Relaxed crystal structures

Cr2SiOSe4 (Pmma), relaxed in r2SCAN+rVV10:
{"group": "Pmma", "cell": {"a": 5.623, "b": 3.395, "c": 18.405}, "sites": [["Cr", "4i", 0.0143, 0, 0.3719], ["Si", "2f", 0.25, 0.5, 0.9535], ["O", "2b", 0, 0.5, 0], ["Se", "2e", 0.25, 0, 0.2629], ["Se", "2e", 0.25, 0, 0.8734], ["Se", "2f", 0.25, 0.5, 0.444], ["Se", "2f", 0.25, 0.5, 0.6859]]}

Cr2SiOSe4 (P21), relaxed in r2SCAN+rVV10:
{"group": "P2_1", "cell": {"a": 7.189, "b": 5.001, "c": 10.064, "beta": 100.06}, "sites": [["Cr", "2a", 0.9002, 0, 0.1073], ["Cr", "2a", 0.403, -0.0462, 0.1109], ["Se", "2a", 0.8882, 0.4887, 0.0649], ["Se", "2a", 0.3947, 0.4663, 0.0688], ["Se", "2a", 0.1907, 0.0299, 0.2902], ["Se", "2a", 0.7014, 0.027, 0.2932], ["Si", "2a", 0.9768, 0.8744, 0.4118], ["O", "2a", 0.0116, 0.0606, 0.5479]]}

Cr2SiOSe4 (C2/m), relaxed in r2SCAN+rVV10:
{"group": "C2/m", "cell": {"a": 18.824, "b": 3.554, "c": 40.011, "beta": 86.69}, "sites": [["Cr", "4i", 0.3376, 0, -0.0011], ["Cr", "4i", -0.0138, 0, 0.0732], ["Cr", "4i", 0.3299, 0, 0.0789], ["Cr", "4i", 0.6645, 0, 0.08], ["Cr", "4i", -0.0125, 0, 0.1516], ["Cr", "4i", -0.0163, 0, 0.2287], ["Cr", "4i", 0.3042, 0, 0.2229], ["Cr", "4i", 0.645, 0, 0.2241], ["Se", "4i", 0.1083, 0, 0.0403], ["Se", "4i", 0.4398, 0, 0.0374], ["Se", "4i", 0.7755, 0, 0.0381], ["Se", "4i", 0.8795, 0, 0.1135], ["Se", "4i", 0.2155, 0, 0.1133], ["Se", "4i", 0.5434, 0, 0.1109], ["Se", "4i", 0.0926, 0, 0.1875], ["Se", "4i", 0.4278, 0, 0.1876], ["Se", "4i", 0.7569, 0, 0.1866], ["Se", "4i", 0.8623, 0, 0.256], ["Se", "4i", 0.1962, 0, 0.2593], ["Se", "4i", 0.532, 0, 0.262], ["Se", "4i", 0.0747, 0, 0.3409], ["Se", "4i", 0.3655, 0, 0.3363], ["Se", "4i", 0.0687, 0, 0.4613], ["Se", "4i", 0.3584, 0, 0.4575], ["Si", "4i", 0.1371, 0.5, 0.3597], ["Si", "4i", 0.3012, 0.5, 0.3572], ["Si", "4i", 0.133, 0.5, 0.4405], ["Si", "4i", 0.2971, 0.5, 0.4381], ["O", "4i", 0.1386, 0.5, 0.4001], ["O", "4i", 0.2959, 0.5, 0.3977], ["O", "4i", 0.2199, 0.5, 0.3454], ["O", "4i", 0.2142, 0.5, 0.4522]]}

SiOSe (Cmc21), no spin, relaxed in r2SCAN+rVV10:
{"group": "Cmc2_1", "cell": {"a": 3.473, "b": 14.228, "c": 4.9}, "sites": [["O", "4a", 0, 0.0295, 0], ["Si", "4a", 0, 0.0654, 0.3145], ["Se", "4a", 0.5, 0.1624, 0.4072]]}

Cr2SiOSe4 (P-1), relaxed in r2SCAN+rVV10:
{"group": "P-1", "cell": {"a": 9.668, "b": 3.54, "c": 39.013, "alpha": 86.74, "beta": 90.24, "gamma": 98.93}, "sites": [["Cr", "2i", 0.6741, 0.3383, -0.0011], ["Cr", "2i", -0.0107, 0.9403, 0.0743], ["Cr", "2i", 0.6784, 0.2883, 0.0807], ["Cr", "2i", 0.348, 0.6221, 0.0819], ["Cr", "2i", 0.0109, 0.8988, 0.1546], ["Cr", "2i", 0.025, 0.8564, 0.2339], ["Cr", "2i", 0.6666, 0.183, 0.2274], ["Cr", "2i", 0.3429, 0.5137, 0.2274], ["Se", "2i", 0.2264, 0.0896, 0.0413], ["Se", "2i", 0.8862, 0.4167, 0.038], ["Se", "2i", 0.5594, 0.7584, 0.0391], ["Se", "2i", 0.7874, 0.8158, 0.1158], ["Se", "2i", 0.459, 0.1511, 0.1159], ["Se", "2i", 0.1126, 0.4739, 0.1129], ["Se", "2i", 0.2283, -0.0169, 0.1906], ["Se", "2i", 0.903, 0.3277, 0.1919], ["Se", "2i", 0.5603, 0.6578, 0.1905], ["Se", "2i", 0.7894, 0.7215, 0.2618], ["Se", "2i", 0.455, 0.0402, 0.263], ["Se", "2i", 0.1311, 0.3822, 0.2676], ["Se", "2i", 0.1311, 0.2762, 0.4653], ["Se", "2i", 0.6328, 0.2794, 0.4658], ["Se", "2i", 0.3874, 0.3604, 0.3468], ["Se", "2i", 0.8828, 0.3465, 0.3462], ["Si", "2i", 0.087, 0.7796, 0.4301], ["Si", "2i", 0.5873, 0.7821, 0.4306], ["Si", "2i", 0.3393, 0.8172, 0.3819], ["Si", "2i", 0.8368, 0.8058, 0.3815], ["O", "2i", 0.9278, 0.7735, 0.4165], ["O", "2i", 0.4282, 0.7846, 0.4172], ["O", "2i", 0.1791, 0.7979, 0.395], ["O", "2i", 0.678, 0.7921, 0.3954]]}

Cr2SiOSe4 (R3m), relaxed in r2SCAN+rVV10:
{"group": "R3m", "cell": {"a": 7.291, "c": 109.208}, "sites": [["Cr", "9b", 0.496, 0.504, 0.9794], ["Cr", "9b", 0.8229, 0.1771, 0.0343], ["Cr", "9b", 0.1564, 0.8436, 0.0892], ["Cr", "9b", 0.4899, 0.5101, 0.1441], ["Cr", "9b", 0.8351, 0.1649, 0.1995], ["Cr", "3a", 0, 0, 0.5337], ["Cr", "3a", 0, 0, 0.6752], ["Cr", "3a", 0, 0, 0.0635], ["Cr", "3a", 0, 0, 0.4518], ["Cr", "3a", 0, 0, 0.8404], ["Se", "9b", 0.1784, 0.8216, 0.9654], ["Se", "9b", 0.8271, 0.1729, 0.9932], ["Se", "9b", 0.5068, 0.4932, 0.0213], ["Se", "9b", 0.16, 0.84, 0.0482], ["Se", "9b", 0.84, 0.16, 0.0762], ["Se", "9b", 0.4931, 0.5069, 0.1031], ["Se", "9b", 0.1732, 0.8268, 0.1311], ["Se", "9b", 0.8255, 0.1745, 0.158], ["Se", "9b", 0.504, 0.496, 0.1863], ["Se", "9b", 0.1651, 0.8349, 0.2121], ["Se", "3a", 0, 0, 0.6344], ["Se", "3a", 0, 0, 0.3254], ["Se", "3a", 0, 0, 0.022], ["Se", "3a", 0, 0, 0.7143], ["Se", "3a", 0, 0, 0.41], ["Se", "3a", 0, 0, 0.1025], ["Se", "3a", 0, 0, 0.7982], ["Se", "3a", 0, 0, 0.4907], ["Se", "3a", 0, 0, 0.1861], ["Se", "3a", 0, 0, 0.8781], ["Si", "3a", 0, 0, 0.0007], ["Si", "3a", 0, 0, 0.3887], ["Si", "3a", 0, 0, 0.7769], ["Si", "3a", 0, 0, 0.1648], ["Si", "3a", 0, 0, 0.8989], ["Si", "9b", 0.4693, 0.5307, 0.2487], ["Si", "3a", 0, 0, 0.932], ["Si", "3a", 0, 0, 0.9614], ["O", "9b", 0.545, 0.455, 0.2367], ["O", "9b", 0.2138, 0.7862, 0.2487], ["O", "9b", 0.5453, 0.4547, 0.2606], ["O", "3a", 0, 0, 0.9466]]}

Cr2SiOSe4 (R3m), relaxed in r2SCAN+rVV10:
{"group": "R3m", "cell": {"a": 7.298, "c": 110.462}, "sites": [["Cr", "9b", 0.5063, 0.4937, 0.9797], ["Cr", "9b", 0.1773, 0.8227, 0.0339], ["Cr", "9b", 0.8436, 0.1564, 0.0881], ["Cr", "9b", 0.5102, 0.4898, 0.1424], ["Cr", "9b", 0.1649, 0.8351, 0.1971], ["Cr", "3a", 0, 0, 0.8647], ["Cr", "3a", 0, 0, 0.3417], ["Cr", "3a", 0, 0, 0.0627], ["Cr", "3a", 0, 0, 0.7837], ["Cr", "3a", 0, 0, 0.505], ["Se", "9b", 0.8302, 0.1698, 0.9661], ["Se", "9b", 0.1722, 0.8278, 0.9932], ["Se", "9b", 0.4928, 0.5072, 0.021], ["Se", "9b", 0.8398, 0.1602, 0.0476], ["Se", "9b", 0.1598, 0.8402, 0.0753], ["Se", "9b", 0.5068, 0.4932, 0.1019], ["Se", "9b", 0.8267, 0.1733, 0.1296], ["Se", "9b", 0.1744, 0.8256, 0.1562], ["Se", "9b", 0.4958, 0.5042, 0.184], ["Se", "9b", 0.8348, 0.1652, 0.2095], ["Se", "3a", 0, 0, 0.3017], ["Se", "3a", 0, 0, 0.6593], ["Se", "3a", 0, 0, 0.0218], ["Se", "3a", 0, 0, 0.3803], ["Se", "3a", 0, 0, 0.7425], ["Se", "3a", 0, 0, 0.1012], ["Se", "3a", 0, 0, 0.4633], ["Se", "3a", 0, 0, 0.8221], ["Se", "3a", 0, 0, 0.1839], ["Se", "3a", 0, 0, 0.5423], ["Si", "3a", 0, 0, 0.0007], ["Si", "3a", 0, 0, 0.7214], ["Si", "3a", 0, 0, 0.4422], ["Si", "3a", 0, 0, 0.1628], ["Si", "3a", 0, 0, 0.5628], ["Si", "9b", 0.5307, 0.4693, 0.2457], ["Si", "3a", 0, 0, 0.5955], ["Si", "3a", 0, 0, 0.6245], ["O", "9b", 0.4548, 0.5452, 0.2339], ["O", "9b", 0.7861, 0.2139, 0.2458], ["O", "9b", 0.4548, 0.5452, 0.2575], ["O", "3a", 0, 0, 0.61]]}

Cr2SiOSe4 (P3m1), relaxed in r2SCAN+rVV10:
{"group": "P3m1", "cell": {"a": 7.296, "c": 36.714}, "sites": [["Cr", "3d", 0.5063, 0.4937, 0.9392], ["Cr", "3d", 0.1772, 0.8228, 0.1023], ["Cr", "3d", 0.8436, 0.1564, 0.2655], ["Cr", "3d", 0.5101, 0.4899, 0.4287], ["Cr", "3d", 0.8389, 0.1611, 0.5918], ["Cr", "1b", "1/3", "2/3", 0.5975], ["Cr", "1b", "1/3", "2/3", 0.0254], ["Cr", "1a", 0, 0, 0.189], ["Cr", "1c", "2/3", "1/3", 0.3523], ["Cr", "1b", "1/3", "2/3", 0.5174], ["Se", "3d", 0.8302, 0.1698, 0.8983], ["Se", "3d", 0.1722, 0.8278, 0.98], ["Se", "3d", 0.4929, 0.5071, 0.0634], ["Se", "3d", 0.8398, 0.1602, 0.1436], ["Se", "3d", 0.1599, 0.8401, 0.2269], ["Se", "3d", 0.5069, 0.4931, 0.3069], ["Se", "3d", 0.8268, 0.1732, 0.3902], ["Se", "3d", 0.1754, 0.8246, 0.4703], ["Se", "3d", 0.4989, 0.5011, 0.5536], ["Se", "3d", 0.1616, 0.8384, 0.6306], ["Se", "1b", "1/3", "2/3", 0.905], ["Se", "1c", "2/3", "1/3", 0.9781], ["Se", "1a", 0, 0, 0.0658], ["Se", "1b", "1/3", "2/3", 0.1418], ["Se", "1c", "2/3", "1/3", 0.2284], ["Se", "1a", 0, 0, 0.3049], ["Se", "1b", "1/3", "2/3", 0.3914], ["Se", "1c", "2/3", "1/3", 0.4681], ["Se", "1a", 0, 0, 0.5523], ["Se", "1c", "2/3", "1/3", 0.6259], ["Si", "1a", 0, 0, 0.0025], ["Si", "1c", "2/3", "1/3", 0.1649], ["Si", "1b", "1/3", "2/3", 0.328], ["Si", "1a", 0, 0, 0.4892], ["Si", "1c", "2/3", "1/3", 0.6876], ["Si", "3d", 0.4693, 0.5307, 0.7366], ["Si", "1c", "2/3", "1/3", 0.7861], ["Si", "1c", "2/3", "1/3", 0.8733], ["O", "3d", 0.5452, 0.4548, 0.7011], ["O", "3d", 0.2139, 0.7861, 0.7368], ["O", "3d", 0.5452, 0.4548, 0.7721], ["O", "1c", "2/3", "1/3", 0.8297]]}

Cr2SiOSe4 (C2/m), relaxed in r2SCAN+rVV10:
{"group": "C2/m", "cell": {"a": 40.368, "b": 3.553, "c": 9.731, "beta": 101}, "sites": [["Cr", "4i", 0.1431, 0, 0.2057], ["Cr", "4i", 0.1726, 0, 0.9521], ["Cr", "4i", 0.2865, 0, 0.6128], ["Cr", "4i", 0.3193, 0, 0.3507], ["Si", "4i", 0.4534, 0, 0.8377], ["Si", "4i", 0.4699, 0, 0.1759], ["O", "4i", 0.4609, 0, 0.0057], ["O", "4i", 0.489, 0, 0.7846], ["Se", "4i", 0.0527, 0, 0.7292], ["Se", "4i", 0.0782, 0, 0.2636], ["Se", "4i", 0.1432, 0, 0.7044], ["Se", "4i", 0.2047, 0, 0.2081], ["Se", "4i", 0.2225, 0, 0.5824], ["Se", "4i", 0.2897, 0, 0.1054], ["Se", "4i", 0.3488, 0, 0.6119], ["Se", "4i", 0.3702, 0, 0.9827]]}
